Relaxed structures: amorphous Si74Mg26 oxide

A learned potential made each cell by melting and quenching, and set its density. DFT then relaxed only the atoms.

A cell of the glass (Mg8O52Si22), relaxed in r2SCAN:
82
Lattice="10.5152 0 0 0 10.5152 0 0 0 10.5152" pbc="T T T"
O 1.202 10.168 0.162
Si 1.929 1.14 0.334
O 4.686 9.386 0.36
O 6.996 10.457 0.453
Si 8.486 3.677 0.747
Mg 6.571 6.282 0.822
Si 0.886 8.745 0.85
O 8.11 2.085 0.867
O 0.845 2.178 0.9
O 9.853 8.248 0.896
O 3.145 1.239 1.436
O 7.346 4.613 1.396
O 7.178 8.174 1.403
O 9.897 4.021 1.472
Si 5.908 9.452 1.474
Si 7.666 0.822 1.842
Si 8.691 8.625 1.969
O 5.107 5.954 2.122
O 8.815 10.211 2.205
Si 0.509 3.107 2.26
O 1.411 8.914 2.372
O 6.202 0.208 2.533
O 2.192 3.455 2.631
Si 3.312 2.195 2.744
O 5.029 8.551 2.662
Mg 6.047 4.299 2.818
O 4.798 2.774 2.95
Si 4.588 7.098 3.123
O 10.45 1.998 3.303
O 2.897 7.047 3.296
O 7.85 1.746 3.358
O 8.878 7.833 3.352
O 0.349 4.581 3.756
Mg 2.129 5.211 3.785
Si 1.889 8.314 3.781
O 2.939 1.353 4.078
Mg 5.908 1.423 4.058
Si 9.19 1.876 4.327
O 6.935 4.349 4.463
O 4.989 6.592 4.63
O 0.676 7.584 4.556
Si 9.551 7.561 4.807
O 2.607 9.355 4.76
Si 10.012 4.639 5.14
O 4.955 0.028 5.165
Si 3.363 0.245 5.207
O 9.206 3.235 5.244
O 9.192 6.042 5.227
O 9.311 0.611 5.3
O 2.808 5.582 5.697
Si 6.549 3.701 5.844
O 6.456 2.095 5.853
Si 4.456 5.694 5.858
O 9.063 8.631 5.898
O 4.943 4.179 6.022
O 0.501 4.718 6.434
Si 9.253 10.13 6.63
Mg 6.148 0.339 6.677
O 2.929 0.771 6.679
Si 1.897 5.146 7.096
O 7.297 4.306 7.192
O 4.844 6.487 7.198
O 7.911 0.011 7.486
O 0.07 10.13 7.481
O 2.695 4.035 7.855
Mg 3.426 2.294 7.959
O 1.761 6.552 7.974
Mg 1.804 10.429 8.081
O 5.301 10.478 8.445
O 3.208 8.757 8.739
Si 7.048 3.974 8.757
Si 5.17 6.456 8.753
O 6.225 2.623 8.943
O 5.766 7.922 9.104
Mg 7.043 0.825 9.229
Si 2.528 7.278 9.198
O 2.467 1.329 9.348
Si 4.758 9.232 9.267
O 6.226 5.377 9.357
O 8.426 3.997 9.646
O 3.796 6.347 9.62
O 1.62 7.584 10.488

A cell of the glass (Mg7O51Si22), relaxed in r2SCAN:
80
Lattice="10.4473 0 0 0 10.4473 0 0 0 10.4473" pbc="T T T"
O 1.862 4.138 0.019
Si 4.619 9.285 0.215
O 4.281 0.413 0.368
O 9.784 5.281 0.367
Mg 1.028 6.171 0.451
O 10.327 8.423 0.506
O 8.585 10.435 0.506
O 5.44 2.881 1.118
Si 7.398 9.589 1.223
O 7.742 4.206 1.33
O 4.527 8.235 1.433
O 2.646 6.229 1.648
Mg 2.576 4.175 1.844
O 8.117 8.328 1.936
Mg 4.524 1.389 2.057
Si 6.434 3.655 2.14
Si 9.761 8.063 2.07
O 6.59 0.071 2.298
O 10.267 6.622 2.446
Si 3.411 7.455 2.37
Mg 9.766 4.685 2.576
O 2.431 8.751 2.612
O 3.265 2.558 2.873
O 0.951 3.474 2.908
O 5.676 4.843 2.929
O 10.347 9.189 3.105
O 6.909 2.464 3.17
O 1.519 0.729 3.518
Si 1.407 9.556 3.578
Si 6.904 0.952 3.658
Si 1.851 2.346 3.656
O 4.172 6.88 3.67
O 8.736 4.145 4.093
Si 5.238 5.758 4.247
O 8.143 0.396 4.512
O 5.521 0.726 4.485
O 6.538 6.658 4.692
O 1.818 8.991 5.043
O 1.999 2.613 5.279
O 4.661 4.892 5.429
Si 8.936 4.257 5.639
O 8.26 8.404 5.615
Si 7.548 6.962 5.905
Si 8.215 9.98 5.9
Si 5.25 0.542 6.098
O 0.035 4.14 6.104
O 8.578 5.763 6.161
O 4.131 9.827 6.193
Si 2.673 9.153 6.397
O 8.134 3.106 6.577
Si 1.201 3.185 6.576
O 9.499 0.043 6.741
O 6.751 10.338 6.682
O 4.847 1.85 6.858
Mg 4.467 3.747 6.934
O 2.984 7.731 7.127
O 6.798 7.082 7.341
O 1.714 10.046 7.329
O 0.64 1.971 7.479
O 2.187 4.061 7.542
Si 0.366 0.406 7.669
O 6.347 4.41 7.863
Si 7.469 3.177 8.057
Si 6.382 5.969 8.428
Si 3.518 7.26 8.576
O 6.793 1.851 8.734
O 4.855 6.383 8.694
Mg 7.193 10.322 8.723
O 8.562 8.964 8.862
O 4.074 3.735 9.028
Si 2.634 4.441 9.112
O 0.139 0.108 9.246
O 8.504 3.715 9.176
O 2.43 6.165 9.15
O 3.797 8.634 9.416
Mg 5.059 2.232 9.746
O 7.289 5.926 9.769
Si 9.568 9.509 9.949
Si 8.359 4.817 10.361
O 6.293 9.346 10.43

A cell of the glass (Mg8O52Si22), relaxed in r2SCAN:
82
Lattice="10.5152 0 0 0 10.5152 0 0 0 10.5152" pbc="T T T"
O 5.628 10.175 0.038
Mg 4.802 3.958 0.11
O 1.069 1.922 0.216
O 4.395 2.119 0.166
O 7.971 5.52 0.347
O 3.567 7.987 0.272
O 1.21 6.357 0.58
Si 4.548 0.691 0.773
Si 0.814 7.905 0.815
O 8.07 10.268 0.809
O 6.245 7.38 1.001
O 3.131 10.401 1.097
O 9.808 8.206 1.282
Si 6.963 6.053 1.488
Mg 1.335 0.781 1.637
Si 3.334 8.759 1.617
O 5.818 4.816 1.727
Si 9.102 9.586 1.936
O 1.764 8.366 2.144
Mg 6.196 9.003 2.184
O 5.211 0.712 2.296
O 10.266 0.042 2.36
O 4.382 8.728 2.785
O 7.772 6.209 2.866
O 8.014 9.073 3.055
O 4.579 2.996 3.216
Si 5.372 4.396 3.315
Si 4.442 1.434 3.534
O 2.794 1.193 3.675
O 9.449 4.538 3.937
O 4.47 5.494 3.948
O 6.797 4.101 4.064
Si 7.99 5.197 4.142
Mg 1.308 7.6 4.208
O 0.921 2.89 4.44
O 1.282 5.544 4.748
Mg 8.486 8.089 4.727
O 5.172 0.922 4.858
Si 0.236 4.316 4.88
Si 1.916 1.751 4.986
O 10.387 8.685 5.015
Mg 3.241 5.777 5.323
O 7.891 6.197 5.381
O 2.712 7.734 5.478
O 1.17 0.485 5.662
O 2.987 2.515 5.983
O 5.007 9.016 6.006
Si 5.242 0.07 6.22
Si 0.195 9.777 6.182
O 10.148 4.099 6.376
O 7.653 8.481 6.451
Si 3.863 7.988 6.558
O 4.617 6.562 6.694
O 9.328 10.454 6.744
O 6.701 0.384 6.837
Mg 6.605 6.831 6.765
O 4.054 0.508 7.227
Si 7.899 9.845 7.221
Si 3.623 2.047 7.436
O 7.848 2.939 7.377
O 0.865 9.02 7.443
O 5.093 2.74 7.739
Si 9.326 3.633 7.674
O 3.332 8.531 8.025
Si 6.601 2.684 8.394
O 2.448 2.229 8.482
O 10.269 2.628 8.511
O 8.862 4.984 8.475
Si 1.784 8.286 8.544
O 1.727 6.658 8.575
O 6.614 6.513 8.74
O 7.734 9.615 8.829
Si 7.539 5.34 9.323
O 7.017 1.519 9.436
Si 1.151 2.712 9.393
O 6.511 4.011 9.386
O 1.369 4.297 9.574
Si 2.082 5.69 9.857
Mg 4.967 7.085 9.917
Si 7.163 0.019 10.025
O 3.686 5.435 10.03
O 1.157 8.783 9.986

A cell of the glass (Mg8O52Si22), relaxed in r2SCAN:
82
Lattice="10.5152 0 0 0 10.5152 0 0 0 10.5152" pbc="T T T"
Si 9.773 4.647 0.089
O 1.307 7.179 0.148
Si 3.361 3.643 0.187
Mg 8.783 1.44 0.308
O 2.993 5.201 0.278
O 9.473 9.163 0.452
O 7.152 8.003 0.635
Mg 5.104 8.337 0.828
O 0.54 4.788 1.043
O 8.439 4.676 1.059
Si 1.719 5.946 1.053
Si 8.116 9.092 1.325
O 7.434 0.105 1.405
Mg 0.289 10.306 1.494
O 3.636 3.154 1.715
O 9.658 1.406 2.04
O 3.669 7.846 2.056
O 5.194 9.791 2.323
O 5.738 1.857 2.467
Si 6.321 0.346 2.619
Si 8.328 4.891 2.685
O 1.995 6.035 2.661
O 8.535 8.8 2.868
Si 4.296 2.407 2.961
O 6.756 4.894 3.108
Mg 3.388 9.495 3.115
O 1.407 10.24 3.089
O 8.968 6.278 3.241
Si 3.191 6.933 3.293
O 3.334 1.149 3.412
Si 9.833 2.247 3.395
O 9.142 3.69 3.356
O 0.921 2.347 3.677
O 4.424 5.975 3.767
Si 8.328 7.61 3.945
Si 1.779 1.02 3.987
O 6.993 0.242 4.092
O 6.736 7.306 4.133
Si 5.964 5.862 4.166
O 4.448 3.188 4.381
O 2.75 7.976 4.465
O 9.19 1.506 4.696
Si 7.691 1.207 5.2
O 9.015 8.049 5.338
O 6.79 2.557 5.354
O 1.8 0.812 5.589
Si 5.197 2.55 5.679
O 6.094 5.286 5.676
O 4.802 0.966 5.886
Mg 1.933 8.079 6.32
O 7.769 0.587 6.687
O 0.301 6.999 6.942
Si 9.27 7.439 6.858
O 8.103 6.288 7.006
O 3.99 9.155 6.984
O 4.79 3.256 7.077
Si 6.521 5.978 7.085
Si 1.628 0.691 7.214
Si 4.43 0.165 7.266
O 5.59 7.239 7.385
O 0.969 9.777 7.521
O 2.854 7.074 7.811
O 3.112 0.887 7.873
O 0.764 1.904 7.936
Si 4.236 7.877 8.08
Si 7.174 0.906 8.172
O 8.985 8.374 8.163
O 5.707 0.204 8.262
O 6.295 4.972 8.344
O 6.852 2.471 8.539
Si 5.617 3.519 8.457
Mg 1.133 6.727 8.766
Mg 9.957 9.912 8.892
O 8.302 0.488 9.211
O 9.68 5.806 9.513
Si 0.742 2.154 9.552
O 4.52 8.329 9.555
O 4.658 3.411 9.755
Mg 8.521 7.378 9.778
O 9.92 3.093 9.969
O 2.108 2.812 10.081
O 0.382 0.732 10.228

A cell of the glass (Mg8O52Si22), relaxed in r2SCAN:
82
Lattice="10.5152 0 0 0 10.5152 0 0 0 10.5152" pbc="T T T"
O 2.042 3.616 0.156
O 6.73 2.568 0.296
Si 3.467 2.809 0.306
Mg 10.243 1.388 0.614
O 10.464 5.025 0.608
O 1.104 7.447 0.843
O 6.383 5.109 0.896
Si 6.412 6.702 1.151
Si 0.908 6.038 1.446
O 4.894 7.292 1.402
O 3.741 2.632 1.871
O 0.724 1.975 2.133
Mg 2.008 3.396 2.541
O 1.651 5.313 2.591
O 7.166 6.999 2.555
Si 4.288 7.672 2.88
O 2.952 8.552 2.864
O 9.363 1.003 3.222
O 6.688 1.171 3.2
Mg 5.095 2.215 3.415
O 7.969 9.32 3.44
O 1.35 10.401 3.463
O 5.406 8.694 3.59
Si 0.477 1.268 3.671
Si 6.983 8.1 3.732
Si 7.941 0.436 3.773
O 4.137 6.412 3.836
Si 1.953 9.053 4.084
O 4.904 3.917 4.226
O 1.54 2.591 4.293
O 0.847 7.889 4.298
O 9.207 6.412 4.606
Si 4.249 5.168 4.896
O 4.595 1.153 5.107
Si 10.171 7.461 5.297
O 6.92 7.588 5.255
Mg 4.67 9.737 5.292
O 8.046 0.388 5.448
O 0.089 0.908 5.389
O 2.702 4.795 5.378
O 2.761 9.226 5.474
Si 1.869 3.416 5.69
Mg 9.456 4.885 5.797
O 9.697 8.873 6.018
Si 9.491 10.481 6.064
O 5.115 5.827 6.159
O 0.423 3.668 6.36
Si 4.356 1.907 6.503
Si 5.942 7.188 6.504
O 2.864 2.543 6.641
O 0.121 6.479 6.588
O 8.258 3.658 6.808
O 4.918 8.399 6.767
O 5.504 3.016 6.857
Mg 3.013 8.584 7.392
O 4.395 0.715 7.635
Mg 9.845 2.565 7.569
Si 6.908 3.284 7.603
O 9.574 0.476 7.678
O 6.966 6.98 7.764
Si 0.367 6.578 8.2
O 7.237 1.845 8.334
O 1.406 7.788 8.396
O 0.958 5.15 8.737
O 6.734 4.344 8.848
O 8.377 8.996 8.777
O 9.387 6.673 8.883
Si 7.952 7.438 8.953
Si 9.319 10.229 9.142
Si 4.194 0.296 9.195
O 3.333 9.457 9.211
O 10.314 2.816 9.532
Si 6.956 1.299 9.831
O 5.712 0.264 9.856
O 3.344 1.42 10.003
Si 0.658 4.112 9.951
O 0.157 10.173 9.995
O 4.529 3.774 10.072
Mg 1.625 8.818 10.085
O 8.418 0.644 10.205
Si 6.106 3.993 10.299
O 7.192 7.326 10.387

A cell of the glass (Mg7O51Si22), relaxed in r2SCAN:
80
Lattice="10.4473 0 0 0 10.4473 0 0 0 10.4473" pbc="T T T"
O 5.266 1.031 0.142
O 9.822 9.027 0.275
Si 3.676 0.617 0.439
O 9.928 3.029 0.532
Si 9.276 7.529 0.609
Si 4.281 8.03 0.825
O 3.764 9.579 1.002
O 0.165 6.766 1.103
O 2.889 7.191 1.129
O 2.809 1.408 1.584
O 8.091 7.69 1.72
Si 1.489 7.207 1.939
O 5.391 7.764 2.03
Mg 6.865 1.541 2.083
Si 9.807 2.983 2.149
O 5.347 2.554 2.497
O 8.849 1.751 2.58
O 9.157 4.374 2.605
O 1.24 8.665 2.608
O 0.865 2.84 2.722
Si 6.789 7.336 2.662
Si 1.993 1.708 2.948
O 3.446 4.494 2.943
O 6.964 5.775 3.043
O 1.524 6.171 3.168
O 6.963 0.102 3.446
Si 4.34 3.255 3.459
O 1.158 0.52 3.682
Si 8.256 5.076 3.743
Mg 8.927 0.348 3.914
Si 2.837 5.638 3.945
Si 1.022 9.361 4.043
O 3.066 2.271 4.069
O 6.918 8.114 4.154
O 3.93 6.649 4.455
O 9.148 6.102 4.58
O 9.93 9.221 4.568
Si 6.321 9.612 4.584
O 7.721 3.901 4.729
O 5.059 3.79 4.806
O 4.756 9.746 4.958
O 2.17 8.949 5.11
O 2.141 5.093 5.395
Si 6.428 3.412 5.546
Mg 8.635 7.772 5.502
O 6.577 1.8 5.672
Mg 0.093 5.425 5.844
Mg 2.258 3.155 5.97
Si 3.535 9.263 5.975
O 7.247 9.865 5.97
O 0.175 3.445 6.13
Mg 3.624 6.254 6.32
O 8.982 1.27 6.575
Si 7.379 0.878 6.721
O 4.041 8.065 6.894
O 3.064 0.048 6.962
O 6.335 3.988 7.027
O 9.794 6.808 7.07
Si 10.096 2.356 7.171
O 3.694 3.162 7.191
O 7.279 7.31 7.391
O 1.078 1.613 7.558
Si 4.872 4.002 7.836
O 4.521 5.567 7.904
Si 8.702 7.379 8.121
Si 2.072 0.445 8.174
O 6.714 1.036 8.202
Mg 5.448 7.303 8.163
O 9.035 9.017 8.238
O 9.317 3.047 8.434
O 1.085 9.706 8.695
O 5.365 3.244 9.22
Si 10.02 9.731 9.288
O 2.922 0.896 9.475
Si 6.143 1.886 9.504
O 9.599 0.807 9.56
O 8.749 6.843 9.677
Si 9.087 2.291 9.849
O 4.971 7.805 9.895
O 7.519 2.183 10.386
